Relaxed structures from a DFT study of interstitial O in amorphous In2O3

They can include metastable forms and reference structures, such as a clean host or a free molecule. Learned potentials proposed many of the starting structures, and made any amorphous part.

A periodic cell (In72O109, charge -2), relaxed in HSE06:
181
Lattice="13.4364 0 0 0 13.4364 0 0 0 13.4364" pbc="T T T"
O 12.635 11.999 0.045
O 11.063 4.056 0.191
O 1.96 3.83 0.268
O 12.313 1.693 0.373
O 8.426 2.141 0.443
In 7.294 9.666 0.393
O 0.041 9.295 0.507
In 6.844 3.553 0.637
O 10.997 6.979 0.565
O 6.33 7.712 0.559
In 2.165 9.111 0.734
O 1.754 7.054 0.849
In 13.287 3.798 0.979
O 7.952 5.366 1.078
O 9.341 13 1.108
O 5.549 10.72 1.297
In 13.093 7.183 1.352
O 10.81 10.444 1.4
O 6.679 0.421 1.726
In 3.701 3.882 1.736
In 10.361 5.312 1.663
In 10.057 8.526 1.795
In 2.645 12.678 1.778
O 1.738 10.763 2.043
In 12.941 10.842 1.993
O 4.509 5.788 2.069
O 8.099 10.334 2.207
O 5.76 3.227 2.302
In 6.5 6.5 2.314
In 12.413 0.932 2.366
In 8.681 1.202 2.385
O 3.306 1.89 2.434
O 12.539 5.355 2.424
O 1.01 0.176 2.523
O 3.24 8.602 2.544
In 6.72 12.015 2.632
O 11.908 8.369 2.735
O 0 2.758 2.8
O 10.59 1.847 2.94
O 8.629 7.527 2.944
In 9.917 11.652 2.926
O 2.024 4.669 2.95
In 4.861 9.67 3.039
O 11.864 12.475 2.984
In 2.789 6.581 3.054
O 4.314 12.75 3.085
In 5.223 1.394 3.2
O 9.666 4.698 3.395
O 0.931 7.686 3.432
In 1.694 1.818 3.716
O 8.454 12.883 3.691
O 5.919 8.05 3.773
O 7.84 2.196 4.041
In 1.763 9.549 3.97
In 0.207 4.545 4.1
In 7.807 9.179 4.127
O 0.058 10.702 4.137
O 6.858 5.609 4.227
O 6.263 10.783 4.239
O 9.739 10.014 4.257
In 10.259 3.119 4.593
In 12.517 7.668 4.556
In 8.928 6.189 4.726
O 3.605 10.277 4.757
O 5.979 0.264 4.995
O 4.77 2.732 4.976
O 0.316 0.899 5.063
In 6.763 3.692 5.07
In 4.637 12.069 5.136
O 3.428 6.228 5.174
In 13.084 12.435 5.159
O 1.656 3.265 5.348
O 10.85 6.648 5.335
In 8.013 0.554 5.42
O 12.12 3.706 5.526
O 0.094 6.066 5.556
In 5.598 6.779 5.561
O 11.102 12.252 5.742
O 7.929 7.871 5.788
O 8.793 4.294 5.86
In 10.871 10.221 5.918
O 9.77 1.607 6.046
In 3.483 4.2 6.081
O 1.855 8.779 6.053
O 12.485 9.015 6.155
O 3.543 13.351 6.414
In 0.004 2.346 6.522
O 5.562 4.876 6.524
In 5.074 1.324 6.662
In 1.617 6.78 6.759
In 3.794 9.432 6.773
O 6.929 2.381 6.957
In 11.655 5.686 7.007
O 8.349 12.711 6.985
O 5.113 11.114 7.057
O 4.965 7.84 7.242
O 0.128 11.894 7.208
In 10.44 13.422 7.326
In 0.569 9.879 7.401
In 9.001 2.979 7.506
O 9.788 10.039 7.615
O 12.224 1.141 7.729
In 8.749 8.287 7.728
O 4.094 2.79 7.793
O 2.563 5.264 7.816
In 6.932 11.637 8.033
O 10.402 6.984 8.167
O 2.587 10.505 8.164
O 0.951 2.831 8.323
O 10.687 4.138 8.255
O 13.294 6.13 8.267
In 3.591 12.346 8.293
In 5.944 3.934 8.356
O 7.681 6.684 8.433
O 1.897 7.977 8.626
O 5.488 13.346 8.62
O 7.025 9.573 8.791
O 9.678 1.422 8.866
O 12.778 9.493 9.046
In 13.278 13.108 8.966
O 2.008 0.102 9.1
O 8.01 4.042 9.069
In 2.727 2.097 9.201
In 6.061 7.632 9.181
O 11.012 12.32 9.151
In 9.318 5.702 9.324
In 0.788 4.569 9.39
In 10.905 10.245 9.405
O 5.088 5.482 9.524
In 3.219 6.433 9.491
In 11.479 2.561 9.553
In 0.09 7.677 9.84
O 7.962 12.013 9.823
O 4.256 8.186 10.142
In 2.765 9.632 10.137
O 5.907 2.769 10.21
O 9.384 9.005 10.205
In 9.454 13.367 10.298
O 12.641 1.087 10.399
O 12.569 4.075 10.531
O 3.707 11.471 10.536
In 5.756 0.629 10.575
O 2.71 3.662 10.635
O 1.47 6.138 10.639
In 7.753 10.178 10.75
O 3.727 1.101 10.915
In 7.983 3.028 10.89
O 0.419 12.091 10.926
O 10.034 3.005 11.194
O 12.068 7.218 11.211
O 6.706 7.274 11.204
O 1.136 9.072 11.217
O 7.808 0.975 11.303
In 2.358 12.917 11.316
In 4.968 4.396 11.374
O 9.59 6.053 11.41
O 11.241 10.231 11.674
In 11.611 5.272 11.916
In 10.413 8.19 11.851
O 6.163 9.836 12.025
O 10.527 0.119 12.089
O 3.911 6.065 12.113
In 13.277 10.408 12.089
O 7.016 4.419 12.155
In 12.907 0.299 12.269
In 4.999 7.879 12.268
O 5.83 12.915 12.316
In 2.818 2.426 12.395
O 1.431 0.957 12.491
O 8.416 11.276 12.62
In 1.909 5.742 12.674
In 7.86 6.456 12.691
O 3.584 9.342 12.74
In 4.683 11.204 12.656
In 10.38 2.135 13.047
O 4.638 3.251 13.16
O 13.31 5.484 13.167
In 10.451 11.676 13.162
In 7.66 13.32 13.184
O 8.907 8.385 13.28
O 2.996 12.215 13.264
